Relaxed point defects in AgMg2InS4 (I-42m)

Each is one defect in a periodic cell, named by the atoms that it adds and removes. Nearby atoms may have rearranged, and its site needn't be the most stable one. Unless it was free, the lattice is the bulk crystal's, which may come from another functional.

S in place of one Ag atom (Ag5In6Mg12S25, charge +2, atomic moments summing to 0.7 μB), loosely relaxed in r2SCAN+rVV10:
48
Lattice="2.8885 -8.6655 -5.5933 2.8885 8.6655 -5.5933 8.6655 -2.8885 5.5933" pbc="T T T"
S 5.654 0.098 -10.786
Mg 5.906 -2.951 -8.287
Mg 8.724 -0.165 -8.332
Mg 5.629 2.941 -8.32
S 4.321 -4.352 -7.074
S 7.205 -1.429 -6.962
S 4.361 1.413 -6.974
In 5.772 -5.782 -5.74
Ag 8.644 2.867 -5.587
Ag 8.598 -2.985 -5.471
In 5.793 0.013 -5.533
Ag 2.882 2.898 -5.512
S 10.125 -1.411 -4.171
S 4.174 -7.377 -4.113
S 7.048 -4.481 -4.126
S 13.131 -4.203 -4.088
S 4.368 -1.426 -4.148
S 7.204 1.418 -4.097
S 4.407 4.371 -4.122
Mg 8.66 -5.782 -2.833
Mg 5.752 -2.883 -2.79
Mg 2.899 -0.015 -2.834
Mg 8.682 -0.002 -2.787
Mg 5.798 2.888 -2.774
Mg 11.486 -2.759 -2.704
S 9.997 -9.978 -1.584
S 7.2 -7.244 -1.528
S 4.293 -4.348 -1.49
S 10.072 -4.305 -1.512
S 1.517 -1.532 -1.494
S 7.265 -1.489 -1.476
S 10.156 1.481 -1.472
S 7.258 4.382 -1.462
S 4.315 1.429 -1.449
In 8.694 2.912 -0.178
In 8.594 -8.64 -0.045
Ag 11.527 -5.724 0.004
In 2.921 -2.923 -0.019
In 8.665 -2.906 -0.033
Ag 5.915 0.054 0.037
S 10.063 -7.278 1.379
S 7.26 -4.317 1.41
S 4.328 -1.456 1.365
S 10.071 -1.513 1.44
S 7.379 1.618 1.42
Mg 8.685 -5.779 2.715
Mg 5.777 -2.891 2.691
Mg 8.693 0.015 2.7

S in place of one Mg atom (Ag6In6Mg11S25, charge +2), loosely relaxed in r2SCAN+rVV10:
48
Lattice="2.8885 -8.6655 -5.5933 2.8885 8.6655 -5.5933 8.6655 -2.8885 5.5933" pbc="T T T"
Mg 5.707 -2.887 -8.281
S 5.75 2.871 -8.22
S 4.332 -4.418 -7.001
S 7.208 -1.403 -7.028
S 4.556 1.67 -6.983
In 5.765 -5.824 -5.577
Ag 8.719 2.819 -5.598
Ag 8.652 -2.875 -5.493
In 5.976 -0.033 -5.456
In 5.56 5.824 -5.465
S 4.423 -7.368 -4.168
S 4.343 -1.377 -4.207
S 7.146 -4.406 -4.114
S 13.011 -4.335 -4.107
S 10.152 -1.327 -4.111
S 7.218 1.49 -4.048
S 4.296 4.343 -4.03
Mg 5.713 -2.92 -2.896
Mg 11.572 -2.829 -2.886
Mg 5.879 -8.744 -2.784
Mg 8.716 -5.753 -2.808
Mg 2.896 0.028 -2.819
Mg 11.435 2.943 -2.81
Mg 8.647 5.773 -2.773
Mg 8.641 -0.002 -2.718
Mg 5.768 2.92 -2.677
S 7.288 -7.245 -1.496
S 10.121 -4.214 -1.496
S 1.488 -1.508 -1.522
S 7.166 -1.543 -1.506
S 10.07 -10.081 -1.442
S 4.055 -4.564 -1.422
S 4.286 1.453 -1.438
S 10.055 1.507 -1.43
S 7.252 4.34 -1.382
Ag 11.501 -5.755 -0.072
Ag 0.047 -0.029 -0.073
In 8.681 -8.638 -0.011
In 8.634 -2.879 -0.045
Ag 5.823 0.019 -0.008
Ag 11.472 0.065 0.066
In 8.668 2.924 0.054
S 10.01 -7.085 1.399
S 7.188 -4.265 1.391
S 4.321 -1.545 1.369
S 10.061 -1.499 1.418
S 7.271 1.476 1.461
Mg 8.659 -0.021 2.791

S in place of one Mg atom (Ag6In6Mg11S25, charge -2), relaxed in r2SCAN+rVV10:
48
Lattice="2.8885 -8.6655 -5.5933 2.8885 8.6655 -5.5933 8.6655 -2.8885 5.5933" pbc="T T T"
Mg 5.782 -2.787 -8.422
S 4.902 1.581 -8.156
S 4.426 -4.312 -7.116
S 7.149 -1.293 -7.071
S 3.902 1.166 -6.357
In 5.836 -5.781 -5.681
Ag 8.653 -2.818 -5.692
Ag 2.991 -8.581 -5.564
In 5.807 -0.071 -5.415
Ag 2.731 3.178 -5.292
S 12.969 -4.387 -4.251
S 4.468 -7.076 -4.237
S 7.26 -4.356 -4.218
S 10.124 -1.373 -4.215
S 7.287 1.428 -4.142
S 4.457 4.515 -4.086
S 4.426 -1.545 -4.01
Mg 5.738 -8.545 -2.861
Mg 11.674 -2.775 -2.921
Mg 5.843 2.928 -2.883
Mg 8.671 -5.791 -2.85
Mg 2.931 -0.051 -2.789
Mg 8.688 -0.039 -2.806
Mg 5.798 -3.075 -2.71
S 10.09 -4.236 -1.62
S 4.384 1.498 -1.579
S 7.293 -7.245 -1.488
S 4.237 -4.4 -1.495
S 7.284 -1.525 -1.469
S 10.098 1.474 -1.506
S 7.29 4.322 -1.504
S 10.065 -10.022 -1.42
S 1.501 -1.472 -1.441
Ag 5.844 -5.661 -0.09
Ag 11.548 -5.65 -0.092
In 3.02 -2.897 -0.093
In 8.674 2.875 -0.061
In 8.746 -2.914 -0.032
Ag 5.762 -0.024 -0.048
In 8.742 -8.536 0.09
S 10.132 -7.079 1.37
S 7.276 1.459 1.403
S 7.292 -4.242 1.468
S 4.294 -1.438 1.471
S 10.033 -1.511 1.553
Mg 8.735 -5.764 2.747
Mg 5.812 -2.809 2.791
Mg 8.657 0.034 2.849

S in place of one Mg atom (Ag6In6Mg11S25, charge -4), loosely relaxed in r2SCAN+rVV10:
48
Lattice="2.8885 -8.6655 -5.5933 2.8885 8.6655 -5.5933 8.6655 -2.8885 5.5933" pbc="T T T"
Mg 8.628 -0.328 -8.706
Mg 5.82 -2.92 -8.406
S 4.355 3.216 -7.964
S 7.187 -1.478 -7.164
S 4.467 -4.412 -7.002
In 6.519 1.244 -6.733
S 3.711 1.638 -6.742
In 5.775 5.244 -6.006
In 11.456 -0.023 -5.692
In 5.835 -5.845 -5.459
Ag 8.473 -2.819 -5.55
Ag 8.831 2.774 -5.471
Ag 3.292 -2.742 -5.387
S 4.378 -7.331 -4.244
S 10.066 -1.326 -4.162
S 4.641 -1.164 -4.154
S 12.932 -4.32 -4.062
S 4.422 4.296 -4.135
S 7.305 -4.446 -4.016
S 7.273 1.429 -3.952
Mg 5.926 -2.697 -2.871
Mg 11.709 2.505 -2.864
Mg 11.514 -2.719 -2.832
Mg 8.613 5.678 -2.836
Mg 3.063 -0.152 -2.726
Mg 8.717 0.092 -2.661
Mg 5.838 2.848 -2.746
Mg 8.681 -5.85 -2.436
S 7.079 -7.511 -1.691
S 1.538 -1.69 -1.553
S 4.794 -4.309 -1.541
S 10.139 -4.138 -1.48
S 9.997 -10.205 -1.424
S 4.383 1.457 -1.368
S 7.392 -1.429 -1.306
S 7.188 4.35 -1.341
S 10.027 1.582 -1.248
Ag 0.101 -0.169 -0.094
In 8.693 -2.966 0.119
In 8.551 2.952 0.13
Ag 5.758 -0.081 0.181
S 9.7 -6.668 0.494
Ag 11.095 0.14 0.558
S 4.269 -1.816 1.243
S 7.337 -4.381 1.617
S 7.245 1.472 1.64
S 9.968 -1.647 1.8
Mg 8.629 -0.022 3.007

S in place of one Mg atom (Ag6In6Mg11S25, charge +1, atomic moments summing to 0.7 μB), relaxed in r2SCAN+rVV10:
48
Lattice="2.8885 -8.6655 -5.5933 2.8885 8.6655 -5.5933 8.6655 -2.8885 5.5933" pbc="T T T"
Mg 5.727 -2.851 -8.295
S 5.731 2.858 -7.96
S 4.364 -4.407 -7.053
S 7.225 -1.378 -7.039
S 4.504 1.617 -6.783
In 5.77 -5.844 -5.621
Ag 8.656 -2.856 -5.488
Ag 8.8 2.764 -5.542
In 5.577 5.843 -5.492
In 5.965 -0.074 -5.428
S 4.406 -7.362 -4.307
S 4.355 -1.432 -4.16
S 7.136 -4.401 -4.144
S 13.001 -4.309 -4.106
S 10.171 -1.317 -4.12
S 7.247 1.44 -4.028
S 4.314 4.384 -4.02
Mg 5.809 -8.679 -2.874
Mg 11.619 -2.762 -2.851
Mg 11.48 2.867 -2.874
Mg 8.712 -5.727 -2.823
Mg 5.691 -2.994 -2.837
Mg 2.897 0 -2.81
Mg 8.626 5.777 -2.789
Mg 8.655 -0.038 -2.694
Mg 5.794 2.923 -2.725
S 7.258 -7.239 -1.567
S 1.473 -1.543 -1.559
S 10.028 -10.068 -1.487
S 10.124 -4.172 -1.53
S 7.159 -1.57 -1.488
S 4.317 1.459 -1.496
S 10.059 1.508 -1.427
S 7.246 4.341 -1.391
S 4.099 -4.558 -1.247
In 8.66 -8.601 -0.055
Ag 11.55 -5.727 -0.136
In 8.639 -2.899 -0.026
Ag 5.803 0.026 -0.013
In 8.677 2.941 0.044
Ag 11.415 0.106 0.153
S 10.004 -7.082 1.272
S 7.205 -4.266 1.43
S 4.308 -1.522 1.379
S 7.27 1.492 1.447
S 10.039 -1.518 1.459
Mg 8.645 -0.008 2.798
Ag 8.655 -2.939 5.444

S in place of one Mg atom (Ag6In6Mg11S25, charge -1, atomic moments summing to 0.7 μB), relaxed in r2SCAN+rVV10:
48
Lattice="2.8885 -8.6655 -5.5933 2.8885 8.6655 -5.5933 8.6655 -2.8885 5.5933" pbc="T T T"
Mg 5.788 -2.817 -8.412
S 4.822 1.893 -8.264
S 4.419 -4.331 -7.098
S 7.155 -1.278 -7.1
S 3.96 1.187 -6.519
Ag 8.621 -2.822 -5.696
In 5.819 -5.783 -5.642
In 5.877 -0.047 -5.42
S 4.469 -7.149 -4.229
S 7.239 -4.344 -4.202
S 12.989 -4.334 -4.195
S 10.086 -1.367 -4.2
S 4.409 -1.475 -4.076
S 7.287 1.468 -4.129
S 4.451 4.482 -4.104
Mg 5.805 -8.581 -2.878
Mg 11.59 -2.79 -2.916
Mg 8.673 -5.773 -2.845
Mg 2.926 -0.025 -2.773
Mg 8.682 -0.001 -2.774
Mg 5.83 2.937 -2.833
Mg 5.781 -3.015 -2.737
S 7.287 -7.23 -1.484
S 4.246 -4.375 -1.529
S 10.105 -4.286 -1.541
S 1.52 -1.498 -1.461
S 7.282 -1.513 -1.47
S 4.369 1.504 -1.539
S 10.099 1.498 -1.467
S 7.294 4.338 -1.477
S 10.075 -10.043 -1.44
Ag 5.828 -5.633 -0.097
In 3.028 -2.906 -0.085
In 8.69 -8.597 0.023
Ag 11.539 -5.758 -0.021
In 8.717 -2.917 -0.032
Ag 5.782 -0.007 -0.036
Ag 0.107 0.058 -0.027
In 8.681 2.919 -0.019
Ag 11.39 0.246 0.302
S 10.136 -7.256 1.439
S 7.286 1.482 1.419
S 7.324 -4.293 1.47
S 4.336 -1.47 1.46
S 10.044 -1.516 1.523
Mg 8.752 -5.802 2.772
Mg 5.836 -2.855 2.779
Mg 8.663 0.027 2.831

S in place of one Mg atom (Ag6In6Mg11S25, charge -3, atomic moments summing to 0.7 μB), loosely relaxed in r2SCAN+rVV10:
48
Lattice="2.8885 -8.6655 -5.5933 2.8885 8.6655 -5.5933 8.6655 -2.8885 5.5933" pbc="T T T"
Mg 8.72 -0.265 -8.577
Mg 5.766 -2.873 -8.336
S 7.156 -1.382 -7.113
S 4.463 -4.421 -6.957
S 4.062 1.649 -7.03
In 6.628 1.201 -6.659
In 5.872 5.56 -5.674
Ag 8.359 -2.934 -5.565
In 11.567 -0.038 -5.451
In 5.78 -5.872 -5.401
Ag 3.321 -2.638 -5.436
S 9.929 -1.43 -4.218
S 4.374 -7.349 -4.078
S 12.925 -4.361 -4.103
S 4.69 -1.195 -4.08
S 7.184 1.49 -4.076
S 4.368 4.364 -4.09
S 7.235 -4.506 -3.934
S 12.881 0.19 -3.022
Mg 11.5 -2.727 -2.922
Mg 11.748 2.522 -2.891
Mg 5.743 -2.892 -2.78
Mg 3.025 -0.166 -2.763
Mg 8.56 -0.003 -2.785
Mg 5.747 2.847 -2.741
Mg 8.68 5.673 -2.687
Mg 8.72 -5.866 -2.372
S 7.129 -7.506 -1.523
S 4.402 -4.459 -1.468
S 10.159 -4.081 -1.491
S 1.537 -1.683 -1.496
S 4.3 1.445 -1.353
S 9.983 1.474 -1.393
S 10.059 -10.17 -1.332
S 7.28 -1.526 -1.348
S 7.171 4.288 -1.336
Ag 0.138 -0.15 -0.02
Ag 5.992 -5.773 0.09
In 8.699 -2.932 0.107
Ag 5.856 0.032 0.08
In 8.593 2.861 0.09
Ag 11.298 0.057 0.272
S 9.729 -6.529 0.444
S 4.423 -1.687 1.377
S 7.355 -4.335 1.644
S 10.048 -1.571 1.686
S 7.27 1.466 1.66
Mg 8.665 -0.043 3.003

S in place of one In atom (Ag6In5Mg12S25, charge +3), loosely relaxed in r2SCAN+rVV10:
48
Lattice="2.8885 -8.6655 -5.5933 2.8885 8.6655 -5.5933 8.6655 -2.8885 5.5933" pbc="T T T"
Mg 5.685 -2.927 -8.374
S 4.365 -4.416 -7.011
S 7.056 -1.267 -6.704
S 4.534 1.247 -6.703
In 5.779 -5.862 -5.594
S 5.782 0.002 -5.582
Ag 8.621 2.906 -5.607
Ag 8.772 -2.943 -5.523
S 4.501 -1.267 -4.459
S 7.052 1.271 -4.419
S 7.198 -4.414 -4.176
S 13.011 -4.36 -4.166
S 4.341 4.442 -4.161
S 4.345 -7.243 -4.111
S 10.264 -1.437 -4.097
Mg 2.848 0.113 -2.868
Mg 8.676 -5.809 -2.798
Mg 3.026 -5.747 -2.763
Mg 11.543 -3.036 -2.779
Mg 5.858 -2.918 -2.842
Mg 8.705 -0.11 -2.806
Mg 5.663 2.926 -2.803
Mg 8.643 5.8 -2.79
Mg 5.812 -8.552 -2.718
S 1.533 -1.458 -1.585
S 10.104 -10.099 -1.476
S 7.181 -1.435 -1.481
S 4.322 1.42 -1.479
S 10.035 1.492 -1.547
S 7.228 4.264 -1.505
S 7.298 -7.24 -1.357
S 10.052 -4.336 -1.402
S 4.322 -4.197 -1.448
Ag 0.053 -0.042 -0.085
In 8.77 -8.688 0
Ag 11.533 -5.842 0.028
In 8.574 -2.897 -0.043
In 2.869 -2.787 -0.015
Ag 11.46 0.121 0.028
In 8.658 2.884 -0.008
Ag 5.73 -0.032 0.123
S 7.178 -4.311 1.432
S 10.029 -1.472 1.356
S 7.268 1.479 1.442
S 10.134 -7.297 1.535
S 4.203 -1.452 1.554
Mg 8.657 -5.754 2.744
Mg 8.66 -0.01 2.772

S in place of one In atom (Ag6In5Mg12S25, charge +1), relaxed in r2SCAN+rVV10:
48
Lattice="2.8885 -8.6655 -5.5933 2.8885 8.6655 -5.5933 8.6655 -2.8885 5.5933" pbc="T T T"
Mg 5.752 -2.888 -8.342
Mg 8.668 0.024 -8.328
S 4.364 -4.394 -7.024
S 7.186 -1.403 -6.898
S 4.405 1.421 -6.909
In 5.782 -5.817 -5.591
Ag 8.749 -2.936 -5.602
S 5.776 -0.005 -5.597
Ag 2.871 -2.915 -5.549
S 4.416 -1.36 -4.254
S 7.105 1.333 -4.318
S 7.202 -4.394 -4.158
S 4.37 -7.21 -4.109
S 12.976 -4.371 -4.126
S 10.201 -1.44 -4.116
S 4.349 4.417 -4.149
Mg 2.944 -5.776 -2.757
Mg 8.67 -5.786 -2.786
Mg 5.816 -2.891 -2.843
Mg 8.658 -0.053 -2.843
Mg 2.875 0.038 -2.849
Mg 5.713 2.878 -2.846
Mg 8.656 5.774 -2.796
Mg 11.584 -2.92 -2.742
S 10.082 -10.096 -1.456
S 4.311 -4.234 -1.464
S 1.498 -1.467 -1.511
S 7.226 -1.46 -1.478
S 4.301 1.451 -1.478
S 10.018 1.485 -1.513
S 7.252 4.232 -1.514
S 7.28 -7.26 -1.411
S 10.07 -4.305 -1.43
In 8.707 -8.684 0.012
Ag 5.766 -5.752 -0.011
In 8.63 -2.882 -0.02
In 2.883 -2.836 -0.006
Ag 0.023 -0.02 -0.009
Ag 5.755 -0.012 0.046
Ag 11.502 0.064 -0.017
In 8.658 2.881 0.013
S 7.238 -4.301 1.445
S 10.048 -1.465 1.418
S 10.097 -7.29 1.504
S 4.262 -1.469 1.505
S 7.255 1.476 1.464
Mg 8.66 -5.776 2.783
Mg 8.658 -0.007 2.8

Ag in place of one S atom (Ag7In6Mg12S23, charge +1), loosely relaxed in r2SCAN+rVV10:
48
Lattice="2.8885 -8.6655 -5.5933 2.8885 8.6655 -5.5933 8.6655 -2.8885 5.5933" pbc="T T T"
Mg 5.802 -2.963 -8.316
S 4.452 1.415 -7.152
S 7.183 -1.328 -7.105
S 4.402 -4.438 -6.981
Ag 2.963 -2.825 -5.688
Ag 8.568 -2.909 -5.604
In 5.803 0.053 -5.569
Ag 2.96 2.875 -5.647
Ag 8.668 2.916 -5.493
In 5.797 5.791 -5.533
In 5.563 -5.99 -5.372
S 7.107 -4.423 -4.165
S 4.39 -1.372 -4.159
S 10.125 -1.398 -4.186
Ag 3.844 -7.723 -4.129
S 13.01 -4.388 -4.092
S 7.165 1.456 -4.087
S 4.387 4.36 -4.127
Mg 8.69 -5.718 -2.835
Mg 11.544 -2.859 -2.839
Mg 5.82 -2.845 -2.828
Mg 2.934 0.049 -2.808
Mg 8.689 0.034 -2.804
Mg 2.83 -5.529 -2.663
Mg 5.74 2.9 -2.691
Mg 6.008 -8.734 -2.644
S 10.058 -10.014 -1.499
S 10.095 -4.254 -1.487
S 1.553 -1.502 -1.49
S 7.293 -1.455 -1.479
S 10.123 1.503 -1.472
S 7.303 -7.162 -1.411
S 4.373 -4.227 -1.407
S 4.229 1.506 -1.373
S 7.28 4.329 -1.429
Ag 11.149 5.369 -0.484
Ag 5.846 0.076 -0.073
In 8.676 -8.638 0.021
In 8.7 -2.849 -0.019
In 8.687 2.88 -0.01
S 10.122 -7.201 1.393
S 10.122 -1.451 1.427
S 4.359 -1.433 1.422
S 7.306 -4.249 1.465
S 7.293 1.505 1.465
Mg 8.695 -5.769 2.755
Mg 5.775 -2.886 2.771
Mg 8.727 0.03 2.777

Ag in place of one S atom (Ag7In6Mg12S23, charge +3), loosely relaxed in r2SCAN+rVV10:
48
Lattice="2.8885 -8.6655 -5.5933 2.8885 8.6655 -5.5933 8.6655 -2.8885 5.5933" pbc="T T T"
Mg 5.629 -2.945 -8.541
Mg 8.972 -0.553 -7.872
Mg 5.221 3.299 -7.892
S 7.008 -1.574 -7.061
S 4.339 1.261 -7.148
S 4.276 -4.351 -7.048
In 6.168 -5.37 -6.033
Ag 8.721 -2.897 -5.763
In 5.712 -0.058 -5.602
In 11.641 -0.072 -5.441
Ag 8.657 2.914 -5.362
In 5.68 5.872 -5.416
S 12.9 -4.373 -4.225
S 10.079 -1.465 -4.192
S 7.182 1.317 -4.218
S 4.309 4.292 -4.159
S 7.186 -4.358 -4.082
S 4.301 -1.373 -4.117
Mg 11.461 -2.974 -2.871
Mg 5.818 2.811 -2.914
Mg 8.775 -5.896 -2.798
Mg 5.698 -2.746 -2.758
Mg 2.845 0.049 -2.804
Mg 8.668 -0.014 -2.82
Ag 5.784 -5.74 -2.556
S 10.027 -10.03 -1.48
S 10.03 -4.327 -1.483
S 1.526 -1.501 -1.464
S 7.266 -1.464 -1.477
S 4.368 1.439 -1.459
S 10.107 1.473 -1.54
S 7.237 4.233 -1.541
S 7.298 -7.354 -1.409
S 4.21 -4.205 -1.382
Ag 11.241 5.474 -0.415
Ag 11.586 -0.046 -0.15
In 8.659 2.828 -0.084
Ag 11.565 -5.664 -0.027
In 8.7 -2.846 -0.045
Ag 5.852 -0.018 0.014
S 10.083 -7.161 1.414
S 7.29 -4.228 1.418
S 10.113 -1.449 1.401
S 7.312 1.441 1.421
S 4.345 -1.455 1.459
Mg 8.633 -5.708 2.75
Mg 8.676 -0.062 2.747
Mg 5.796 -2.927 2.776

Ag in place of one S atom (Ag7In6Mg12S23, charge -1), relaxed in r2SCAN+rVV10:
48
Lattice="2.8885 -8.6655 -5.5933 2.8885 8.6655 -5.5933 8.6655 -2.8885 5.5933" pbc="T T T"
Mg 5.739 -2.946 -8.309
Mg 8.612 0.117 -8.286
Mg 5.93 2.818 -8.293
S 4.354 -4.454 -7.044
S 7.167 -1.386 -7.042
S 4.403 1.411 -7.033
In 4.805 -6.704 -5.717
Ag 2.943 -2.967 -5.601
Ag 8.699 -2.864 -5.605
Ag 2.89 2.9 -5.569
In 5.698 5.862 -5.554
In 5.784 0.003 -5.546
S 13.062 -4.314 -4.172
S 7.256 -4.276 -4.076
S 4.379 -1.423 -4.137
S 10.186 -1.399 -4.116
S 7.172 1.439 -4.096
S 4.358 4.381 -4.104
Ag 5.633 -5.96 -3.234
Mg 8.742 -5.679 -2.812
Mg 11.605 -2.888 -2.795
Mg 5.856 -2.822 -2.779
Mg 2.904 -0.017 -2.804
Mg 8.676 0.009 -2.789
Mg 5.678 2.858 -2.698
S 9.983 -10.098 -1.622
S 1.442 -1.563 -1.574
S 10.097 1.491 -1.472
S 7.26 4.298 -1.488
S 7.413 -7.252 -1.403
S 10.16 -4.278 -1.408
S 4.3 -4.161 -1.381
S 7.269 -1.403 -1.389
S 4.171 1.484 -1.419
Ag 5.745 -5.83 -0.091
In 8.784 -8.726 0.018
In 8.68 -2.882 -0.014
Ag 5.712 0.1 -0.005
In 8.719 2.948 -0.025
S 7.252 -4.322 1.403
S 7.284 1.551 1.408
S 10.195 -7.368 1.512
S 10.07 -1.487 1.45
S 4.194 -1.369 1.486
Mg 8.676 -5.857 2.692
Mg 5.689 -2.903 2.672
Mg 8.646 0.04 2.751
Ag 8.683 -2.833 5.46

Ag in place of one S atom (Ag7In6Mg12S23, charge -3), relaxed in r2SCAN+rVV10:
48
Lattice="2.8885 -8.6655 -5.5933 2.8885 8.6655 -5.5933 8.6655 -2.8885 5.5933" pbc="T T T"
S 5.142 -0.804 -9.71
Mg 5.938 -2.671 -8.385
Mg 8.634 0.136 -7.89
Mg 5.89 2.775 -7.921
S 4.382 -4.208 -7.289
S 4.191 1.37 -6.808
S 7.368 -1.594 -6.698
In 5.288 -6.168 -5.778
In 5.798 -0.067 -5.603
Ag 8.652 2.89 -5.509
In 11.687 -0.076 -5.435
Ag 8.796 -3.292 -5.3
S 6.985 -4.698 -4.217
S 4.383 -1.522 -4.183
S 4.302 4.435 -4.217
S 7.184 1.353 -4.124
S 10.204 -1.449 -4.028
Ag 3.985 -7.644 -3.913
Mg 8.657 -5.895 -2.912
Mg 5.804 -3.053 -2.906
Mg 11.771 -3.027 -2.919
Mg 2.961 0 -2.932
Mg 5.748 2.936 -2.904
Mg 11.486 2.786 -2.811
Mg 8.705 0.036 -2.709
S 1.56 -1.577 -1.697
S 7.19 4.396 -1.721
S 9.949 -9.976 -1.627
S 10.117 -4.369 -1.554
S 7.262 -1.595 -1.56
S 4.311 1.495 -1.644
S 9.879 1.695 -1.405
S 4.337 -4.165 -1.266
S 7.431 -7.196 -1.195
Ag 0.424 0.44 -0.815
Ag 5.675 -0.096 -0.214
In 8.717 -2.955 -0.091
Ag 11.308 0.185 -0.058
Ag 11.506 -5.933 -0.03
In 2.833 -2.721 0.069
In 8.509 3.399 0.389
S 7.097 1.303 1.32
S 10.026 -1.504 1.415
S 7.29 -4.24 1.462
S 4.108 -1.22 1.519
S 10.223 -7.399 1.653
Mg 5.657 -2.778 2.628
Mg 8.636 0.108 2.684

Ag in place of one S atom (Ag7In6Mg12S23, charge +2, atomic moments summing to 0.5 μB), loosely relaxed in r2SCAN+rVV10:
48
Lattice="2.8885 -8.6655 -5.5933 2.8885 8.6655 -5.5933 8.6655 -2.8885 5.5933" pbc="T T T"
Mg 5.744 -2.976 -8.392
Mg 8.859 -0.29 -8.179
Mg 5.469 3.153 -8.176
S 7.122 -1.454 -7.058
S 4.378 1.352 -7.11
S 4.322 -4.415 -7.022
Ag 8.693 -2.873 -5.654
In 5.753 -5.817 -5.631
Ag 2.933 -2.823 -5.646
In 5.781 0.015 -5.585
Ag 8.659 2.903 -5.565
In 11.578 -0.057 -5.51
In 5.711 5.812 -5.499
S 4.361 -1.379 -4.16
S 7.186 1.423 -4.156
S 4.345 4.312 -4.152
S 12.953 -4.42 -4.108
S 7.199 -4.35 -4.12
S 10.109 -1.427 -4.133
Ag 5.513 -6.024 -2.891
Mg 8.76 -5.78 -2.817
Mg 11.524 -2.926 -2.823
Mg 5.791 -2.774 -2.814
Mg 2.882 0.02 -2.834
Mg 8.67 0.035 -2.796
Mg 5.772 2.871 -2.784
Mg 8.672 5.74 -2.797
S 10.051 -10.054 -1.459
S 7.303 -7.28 -1.463
S 10.068 -4.286 -1.456
S 4.28 -4.216 -1.464
S 1.518 -1.484 -1.469
S 7.278 -1.446 -1.47
S 10.107 1.493 -1.484
S 7.257 4.275 -1.455
S 4.279 1.452 -1.448
Ag 11.243 5.46 -0.31
Ag 11.561 -0.044 -0.08
In 8.673 -2.857 -0.022
Ag 5.815 0.03 -0.045
In 8.674 2.85 -0.017
S 10.051 -7.167 1.383
S 7.255 -4.269 1.418
S 4.36 -1.491 1.413
S 10.083 -1.469 1.43
S 7.273 1.457 1.44
Mg 8.636 -5.726 2.771
Mg 8.667 -0.025 2.765

Ag in place of one S atom (Ag7In6Mg12S23, charge -2, atomic moments summing to 0.4 μB), loosely relaxed in r2SCAN+rVV10:
48
Lattice="2.8885 -8.6655 -5.5933 2.8885 8.6655 -5.5933 8.6655 -2.8885 5.5933" pbc="T T T"
S 5.178 -0.694 -9.517
Mg 5.942 -2.692 -8.351
Mg 8.591 0.08 -8.078
Mg 5.827 2.765 -8.086
S 4.401 -4.227 -7.255
S 4.253 1.426 -6.787
S 7.349 -1.511 -6.726
In 5.483 -5.94 -5.646
In 5.742 5.829 -5.56
In 11.606 -0.062 -5.52
In 5.796 -0.035 -5.535
Ag 8.646 2.852 -5.504
Ag 8.847 -3.155 -5.398
Ag 3.968 -7.606 -4.25
S 7.086 -4.519 -4.183
S 4.326 4.424 -4.154
S 4.361 -1.483 -4.144
S 7.183 1.375 -4.069
S 10.218 -1.441 -4.034
Mg 8.665 -5.849 -2.885
Mg 2.933 0.031 -2.878
Mg 11.531 2.757 -2.869
Mg 5.795 -2.977 -2.847
Mg 11.75 -2.94 -2.828
Mg 5.769 2.944 -2.814
Mg 8.709 0.021 -2.71
S 1.574 -1.607 -1.675
S 9.972 -9.965 -1.642
S 4.274 1.527 -1.576
S 7.263 4.357 -1.626
S 10.118 -4.331 -1.539
S 7.251 -1.544 -1.501
S 4.327 -4.265 -1.35
S 9.978 1.622 -1.446
S 7.337 -7.224 -1.316
Ag 11.544 -5.872 -0.05
In 8.707 -2.93 -0.069
Ag 5.656 -0.049 -0.14
Ag 11.353 0.163 0.018
In 8.709 3.283 0.353
S 7.108 1.375 1.337
S 7.289 -4.275 1.442
S 10.023 -1.499 1.445
S 10.211 -7.408 1.528
S 4.121 -1.316 1.474
Mg 5.676 -2.819 2.651
Mg 8.643 0.132 2.672
Ag 8.456 -3.107 4.801

Ag in place of one Mg atom (Ag7In6Mg11S24, charge -1), relaxed in r2SCAN+rVV10:
48
Lattice="2.8885 -8.6655 -5.5933 2.8885 8.6655 -5.5933 8.6655 -2.8885 5.5933" pbc="T T T"
Mg 5.785 -2.882 -8.395
Ag 5.772 2.889 -8.372
S 4.382 -4.367 -7.065
S 7.177 -1.401 -7.05
S 4.287 1.365 -6.985
In 5.759 -5.813 -5.596
Ag 8.665 -2.882 -5.595
In 5.743 0.006 -5.605
Ag 2.877 2.89 -5.544
Ag 8.705 2.879 -5.544
S 4.395 -7.248 -4.206
S 7.179 -4.376 -4.162
S 10.154 -1.404 -4.151
S 12.957 -4.373 -4.142
S 4.38 -1.429 -4.124
S 7.187 1.384 -4.133
S 4.386 4.391 -4.137
Mg 5.753 -8.658 -2.819
Mg 8.637 -5.782 -2.81
Mg 5.785 -2.906 -2.782
Mg 11.557 -2.881 -2.793
Mg 2.897 -0.022 -2.797
Mg 8.679 -0.008 -2.803
Mg 5.784 2.886 -2.824
S 10.059 -10.062 -1.454
S 7.239 -7.263 -1.481
S 10.042 -4.288 -1.489
S 1.501 -1.51 -1.466
S 7.272 -1.474 -1.454
S 4.308 1.484 -1.489
S 10.072 1.478 -1.451
S 7.258 4.289 -1.466
S 4.39 -4.276 -1.391
In 8.671 -8.622 0.004
Ag 11.549 -5.747 -0.026
In 2.942 -2.904 -0.021
In 8.666 -2.893 0.004
Ag 5.759 -0.002 -0.001
In 8.665 2.887 -0.003
S 10.042 -7.192 1.393
S 7.274 -4.277 1.493
S 4.301 -1.477 1.477
S 10.053 -1.494 1.489
S 7.254 1.482 1.455
Mg 8.683 -5.797 2.788
Mg 5.776 -2.876 2.805
Mg 8.656 0.005 2.815
Ag 8.67 -2.908 5.56
